Relaxed structures from a DFT study of gaseous SnF3; name: tin trifluoride

They can include metastable forms and fragments. An ion may have rearranged or come apart. Learned potentials proposed many of the starting structures.

The neutral form of SnF3 (3 F and 1 Sn atoms, doublet), relaxed in ωB97X-D3(BJ):
4
pbc="F F F"
Sn 0.2 -0.489 0.184
F -1.141 -0.689 -1.161
F -0.604 0.555 1.566
F 1.545 0.623 -0.589

The cation of SnF3 (3 F and 1 Sn atoms, charge +1, singlet), relaxed in ωB97X-D3(BJ):
4
pbc="F F F"
Sn 0.001 0.001 0
F -0.688 -1.504 -0.8
F -0.683 0.579 1.605
F 1.37 0.924 -0.806

The anion of SnF3 (3 F and 1 Sn atoms, charge -1, singlet), relaxed in ωB97X-D3(BJ):
4
pbc="F F F"
Sn 0.309 -0.67 0.283
F -1.106 -0.676 -1.13
F -0.642 0.634 1.465
F 1.44 0.712 -0.619
